Relaxed structures from a DFT study of CH2C(CH2)N adsorbed on Ni-terminated δ-Ni2Si(100) (axes b < a < c)

They can include metastable forms and reference structures, such as a clean host or a free molecule. Learned potentials proposed many of the starting structures, and made any amorphous part.

A slab (C3H4NNi48Si24), relaxed in rev-vdW-DF2 with the first 32 atoms held:
80
Lattice="10.2355 0 0 -0.551 10.2207 0 0 0 22.5" pbc="T T F"
Ni 0.311 1.679 6
Ni 7.85 4.234 6
Ni 5.154 6.789 6
Ni 2.457 9.344 6
Ni 4.737 0.949 6.646
Ni 2.041 3.504 6.646
Ni 9.58 6.059 6.646
Ni 6.883 8.614 6.646
Si 9.008 0.055 6.872
Si 6.311 2.61 6.872
Si 3.615 5.165 6.872
Si 0.918 7.72 6.872
Si 2.542 1.332 7.232
Si -0.155 3.887 7.232
Si 7.384 6.443 7.232
Si 4.687 8.998 7.232
Ni 8.507 2.226 7.459
Ni 5.81 4.782 7.459
Ni 3.114 7.337 7.459
Ni 0.417 9.892 7.459
Ni 6.777 0.401 8.104
Ni 4.081 2.956 8.104
Ni 1.384 5.511 8.104
Ni 8.923 8.067 8.104
Ni 0.762 2.154 8.508
Ni 8.3 4.709 8.508
Ni 5.604 7.264 8.508
Ni 2.907 9.819 8.508
Ni 9.268 0.329 9.154
Ni 6.571 2.884 9.154
Ni 3.874 5.439 9.154
Ni 1.178 7.994 9.154
Si 2.305 3.766 9.323
Si 9.829 6.324 9.308
Si 7.134 8.895 9.338
Si 4.998 1.221 9.353
Si 3.364 7.595 9.736
Si 8.737 2.477 9.787
Si 6.051 5.038 9.791
Si 0.658 10.147 9.756
Ni 2.778 1.575 9.941
Ni 0.096 4.142 9.908
Ni 7.627 6.706 9.931
Ni 4.917 9.25 9.945
Ni 7.185 0.862 10.54
Ni 4.527 3.385 10.524
Ni 1.869 5.98 10.559
Ni 9.337 8.602 10.618
Ni 0.336 1.667 11.035
Ni 7.924 4.303 11.05
Ni 5.069 6.816 11.109
Ni 2.448 9.302 11.056
Ni 9.602 6.057 11.536
Ni 4.685 0.889 11.585
Ni 2.007 3.469 11.552
Ni 6.841 8.562 11.555
Si 0.9 7.724 11.875
Si 3.591 5.071 12.113
Ni 8.473 2.208 12.222
Si -0.158 3.855 12.235
Ni 5.825 4.728 12.22
Si 8.351 10.205 12.195
Si 2.513 1.311 12.264
Si 6.225 2.502 12.287
Si 7.38 6.426 12.261
Si 4.651 8.944 12.279
Ni 0.373 9.919 12.486
Ni 3.107 7.286 12.586
Ni 6.723 0.331 12.889
Ni 4.038 2.915 12.875
Ni 1.391 5.398 12.946
Ni 8.819 8.027 13.005
N 1.441 7.169 13.584
C 0.574 8.007 14.3
C 0.941 9.413 14.371
H 2.02 9.58 14.464
C 9.577 7.492 14.804
H 9.517 6.41 14.94
H 0.343 10.012 15.068
H 9.054 8.095 15.553

A slab (C3H4NNi48Si24), relaxed in rev-vdW-DF2 with the first 32 atoms held:
80
Lattice="10.2355 0 0 -0.551 10.2207 0 0 0 22.5" pbc="T T F"
Ni 0.311 1.679 6
Ni 7.85 4.234 6
Ni 5.154 6.789 6
Ni 2.457 9.344 6
Ni 4.737 0.949 6.646
Ni 2.041 3.504 6.646
Ni 9.58 6.059 6.646
Ni 6.883 8.614 6.646
Si 9.008 0.055 6.872
Si 6.311 2.61 6.872
Si 3.615 5.165 6.872
Si 0.918 7.72 6.872
Si 2.542 1.332 7.232
Si -0.155 3.887 7.232
Si 7.384 6.443 7.232
Si 4.687 8.998 7.232
Ni 8.507 2.226 7.459
Ni 5.81 4.782 7.459
Ni 3.114 7.337 7.459
Ni 0.417 9.892 7.459
Ni 6.777 0.401 8.104
Ni 4.081 2.956 8.104
Ni 1.384 5.511 8.104
Ni 8.923 8.067 8.104
Ni 0.762 2.154 8.508
Ni 8.3 4.709 8.508
Ni 5.604 7.264 8.508
Ni 2.907 9.819 8.508
Ni 9.268 0.329 9.154
Ni 6.571 2.884 9.154
Ni 3.874 5.439 9.154
Ni 1.178 7.994 9.154
Si 2.302 3.774 9.349
Si 7.128 8.882 9.286
Si 5 1.208 9.42
Si 9.837 6.332 9.37
Si 8.738 2.489 9.773
Si 6.036 5.017 9.763
Si 3.342 7.571 9.777
Si 0.658 10.132 9.787
Ni 2.775 1.569 9.933
Ni 0.087 4.142 9.925
Ni 7.624 6.704 9.935
Ni 4.931 9.23 9.992
Ni 7.191 0.869 10.536
Ni 4.477 3.34 10.516
Ni 1.775 5.961 10.539
Ni 9.363 8.514 10.567
Ni 0.366 1.737 11.023
Ni 7.907 4.337 11.025
Ni 5.222 6.846 11.012
Ni 2.506 9.376 11.033
Ni 6.954 8.624 11.502
Ni 2.017 3.493 11.581
Ni 9.521 6.116 11.637
Ni 4.758 0.783 11.694
Si 9.061 0.12 12.032
Ni 5.734 4.699 12.099
Ni 8.496 2.298 12.2
Si 6.23 2.528 12.241
Ni 3.088 7.294 12.196
Ni 0.471 9.9 12.235
Si 2.571 1.333 12.269
Si -0.169 3.942 12.257
Si 3.53 5.092 12.281
Si 7.327 6.358 12.288
Si 0.859 7.664 12.307
Si 4.763 8.803 12.401
Ni 6.952 0.48 12.928
Ni 4.056 2.914 12.891
Ni 1.351 5.497 12.916
Ni 8.945 8.238 12.982
N 6.108 8.949 13.567
C 6.816 6.649 14.167
C 7.023 8.133 14.214
H 5.774 6.356 14.357
H 7.501 6.113 14.837
C 8.179 8.668 14.833
H 8.204 9.739 15.043
H 8.729 8.027 15.526

A slab (C3H4NNi48Si24), relaxed in rev-vdW-DF2 with the first 32 atoms held:
80
Lattice="10.2355 0 0 -0.551 10.2207 0 0 0 22.5" pbc="T T F"
Ni 0.311 1.679 6
Ni 7.85 4.234 6
Ni 5.154 6.789 6
Ni 2.457 9.344 6
Ni 4.737 0.949 6.646
Ni 2.041 3.504 6.646
Ni 9.58 6.059 6.646
Ni 6.883 8.614 6.646
Si 9.008 0.055 6.872
Si 6.311 2.61 6.872
Si 3.615 5.165 6.872
Si 0.918 7.72 6.872
Si 2.542 1.332 7.232
Si -0.155 3.887 7.232
Si 7.384 6.443 7.232
Si 4.687 8.998 7.232
Ni 8.507 2.226 7.459
Ni 5.81 4.782 7.459
Ni 3.114 7.337 7.459
Ni 0.417 9.892 7.459
Ni 6.777 0.401 8.104
Ni 4.081 2.956 8.104
Ni 1.384 5.511 8.104
Ni 8.923 8.067 8.104
Ni 0.762 2.154 8.508
Ni 8.3 4.709 8.508
Ni 5.604 7.264 8.508
Ni 2.907 9.819 8.508
Ni 9.268 0.329 9.154
Ni 6.571 2.884 9.154
Ni 3.874 5.439 9.154
Ni 1.178 7.994 9.154
Si 5.001 1.215 9.312
Si 2.294 3.784 9.304
Si 9.829 6.336 9.348
Si 7.147 8.879 9.346
Si 6.056 5.032 9.725
Si 8.749 2.467 9.787
Si 3.348 7.576 9.785
Si 0.641 10.144 9.781
Ni 2.8 1.61 9.892
Ni 0.078 4.133 9.923
Ni 7.613 6.684 9.949
Ni 4.925 9.238 9.931
Ni 7.226 0.815 10.526
Ni 1.741 5.982 10.548
Ni 9.333 8.516 10.536
Ni 4.546 3.49 10.663
Ni 2.494 9.448 10.992
Ni 0.405 1.743 11.069
Ni 7.793 4.251 11.067
Ni 5.162 6.674 11.099
Ni 4.728 0.924 11.537
Ni 2.1 3.531 11.517
Ni 9.542 5.982 11.574
Ni 6.824 8.534 11.574
Si 6.314 2.5 12.059
Si 2.534 1.303 12.198
Ni 8.533 2.164 12.222
Si -0.147 3.845 12.238
Si 3.572 5.243 12.176
Ni 3.009 7.403 12.156
Ni 0.397 9.844 12.22
Si 7.369 6.371 12.28
Si 0.778 7.602 12.258
Si 4.667 8.957 12.26
Si 8.385 10.156 12.258
Ni 5.942 4.647 12.669
Ni 6.743 0.343 12.87
Ni 8.855 7.995 12.893
Ni 4.091 2.757 13.038
Ni 1.35 5.388 12.975
N 4.351 4.673 13.691
C 3.478 4.028 14.551
C 2.093 4.564 14.638
C 3.932 2.811 15.111
H 1.417 3.86 15.142
H 2.112 5.518 15.201
H 4.997 2.681 15.316
H 3.239 2.193 15.682

A slab (C3H4NNi48Si24), relaxed in rev-vdW-DF2 with the first 32 atoms held:
80
Lattice="10.2355 0 0 -0.551 10.2207 0 0 0 22.5" pbc="T T F"
Ni 0.311 1.679 6
Ni 7.85 4.234 6
Ni 5.154 6.789 6
Ni 2.457 9.344 6
Ni 4.737 0.949 6.646
Ni 2.041 3.504 6.646
Ni 9.58 6.059 6.646
Ni 6.883 8.614 6.646
Si 9.008 0.055 6.872
Si 6.311 2.61 6.872
Si 3.615 5.165 6.872
Si 0.918 7.72 6.872
Si 2.542 1.332 7.232
Si -0.155 3.887 7.232
Si 7.384 6.443 7.232
Si 4.687 8.998 7.232
Ni 8.507 2.226 7.459
Ni 5.81 4.782 7.459
Ni 3.114 7.337 7.459
Ni 0.417 9.892 7.459
Ni 6.777 0.401 8.104
Ni 4.081 2.956 8.104
Ni 1.384 5.511 8.104
Ni 8.923 8.067 8.104
Ni 0.762 2.154 8.508
Ni 8.3 4.709 8.508
Ni 5.604 7.264 8.508
Ni 2.907 9.819 8.508
Ni 9.268 0.329 9.154
Ni 6.571 2.884 9.154
Ni 3.874 5.439 9.154
Ni 1.178 7.994 9.154
Si 4.983 1.216 9.238
Si 2.296 3.776 9.348
Si 9.836 6.332 9.344
Si 7.151 8.884 9.353
Si 8.749 2.453 9.794
Si 6.041 5.025 9.789
Si 3.334 7.587 9.781
Si 0.626 10.127 9.787
Ni 2.765 1.577 9.931
Ni 0.083 4.135 9.927
Ni 7.613 6.683 9.921
Ni 4.929 9.25 9.882
Ni 1.802 5.952 10.535
Ni 9.318 8.483 10.527
Ni 7.227 0.804 10.575
Ni 4.492 3.423 10.555
Ni 7.893 4.262 11.046
Ni 5.17 6.817 11.041
Ni 0.396 1.743 11.077
Ni 2.468 9.414 11.069
Ni 4.712 1 11.419
Ni 2.098 3.43 11.588
Ni 9.56 6.033 11.573
Ni 6.817 8.595 11.584
Si 6.308 2.588 12.016
Ni 8.512 2.181 12.237
Si -0.13 3.862 12.246
Si 3.567 5.15 12.158
Si 7.365 6.423 12.242
Ni 3.059 7.339 12.219
Si 4.621 9.011 12.162
Ni 0.29 9.848 12.191
Si 2.513 1.181 12.346
Ni 5.797 4.774 12.269
Si 0.823 7.656 12.297
Si 8.279 10.177 12.346
Ni 1.368 5.471 12.871
Ni 8.851 8.015 12.902
Ni 6.527 0.417 12.975
Ni 4.173 3.047 13.006
N 3.116 1.652 13.903
C 4.335 1.677 14.531
C 5.286 0.54 14.569
H 4.191 9.823 14.747
C 4.69 2.986 14.99
H 6.048 0.679 15.354
H 5.7 3.162 15.364
H 3.901 3.637 15.369

A slab (C3H4NNi48Si24), relaxed in rev-vdW-DF2 with the first 32 atoms held:
80
Lattice="10.2355 0 0 -0.551 10.2207 0 0 0 22.5" pbc="T T F"
Ni 0.311 1.679 6
Ni 7.85 4.234 6
Ni 5.154 6.789 6
Ni 2.457 9.344 6
Ni 4.737 0.949 6.646
Ni 2.041 3.504 6.646
Ni 9.58 6.059 6.646
Ni 6.883 8.614 6.646
Si 9.008 0.055 6.872
Si 6.311 2.61 6.872
Si 3.615 5.165 6.872
Si 0.918 7.72 6.872
Si 2.542 1.332 7.232
Si -0.155 3.887 7.232
Si 7.384 6.443 7.232
Si 4.687 8.998 7.232
Ni 8.507 2.226 7.459
Ni 5.81 4.782 7.459
Ni 3.114 7.337 7.459
Ni 0.417 9.892 7.459
Ni 6.777 0.401 8.104
Ni 4.081 2.956 8.104
Ni 1.384 5.511 8.104
Ni 8.923 8.067 8.104
Ni 0.762 2.154 8.508
Ni 8.3 4.709 8.508
Ni 5.604 7.264 8.508
Ni 2.907 9.819 8.508
Ni 9.268 0.329 9.154
Ni 6.571 2.884 9.154
Ni 3.874 5.439 9.154
Ni 1.178 7.994 9.154
Si 2.293 3.776 9.335
Si 9.838 6.335 9.343
Si 4.998 1.217 9.359
Si 7.141 8.888 9.357
Si 8.735 2.47 9.788
Si 6.034 5.028 9.783
Si 3.34 7.561 9.773
Si 0.651 10.133 9.78
Ni 2.783 1.58 9.931
Ni 0.075 4.133 9.92
Ni 7.622 6.696 9.927
Ni 4.92 9.245 9.962
Ni 1.783 5.936 10.521
Ni 9.344 8.519 10.535
Ni 7.201 0.844 10.569
Ni 4.483 3.398 10.564
Ni 0.346 1.718 11.035
Ni 7.888 4.298 11.033
Ni 5.223 6.851 11.041
Ni 2.502 9.343 11.013
Ni 4.706 0.9 11.6
Ni 2.035 3.488 11.568
Ni 9.567 6.049 11.572
Ni 6.841 8.654 11.604
Si 6.288 2.637 12.021
Si 9.014 0.019 12.226
Si 2.498 1.35 12.236
Ni 8.512 2.244 12.241
Ni 5.787 4.811 12.234
Ni 3.073 7.225 12.183
Ni 0.435 9.862 12.211
Si -0.157 3.885 12.252
Si 3.54 5.038 12.327
Si 7.384 6.474 12.264
Si 0.868 7.651 12.279
Si 4.619 8.84 12.279
Ni 1.345 5.468 12.904
Ni 8.909 8.055 12.884
Ni 6.922 0.546 13.005
Ni 4.112 2.876 12.976
N 4.515 10.134 13.415
C 5.466 0.75 14.437
C 4.689 1.996 14.666
C 6.707 0.451 15.054
H 6.485 9.635 15.15
H 3.736 1.737 15.159
H 5.245 2.696 15.306
H 7.128 1.17 15.757
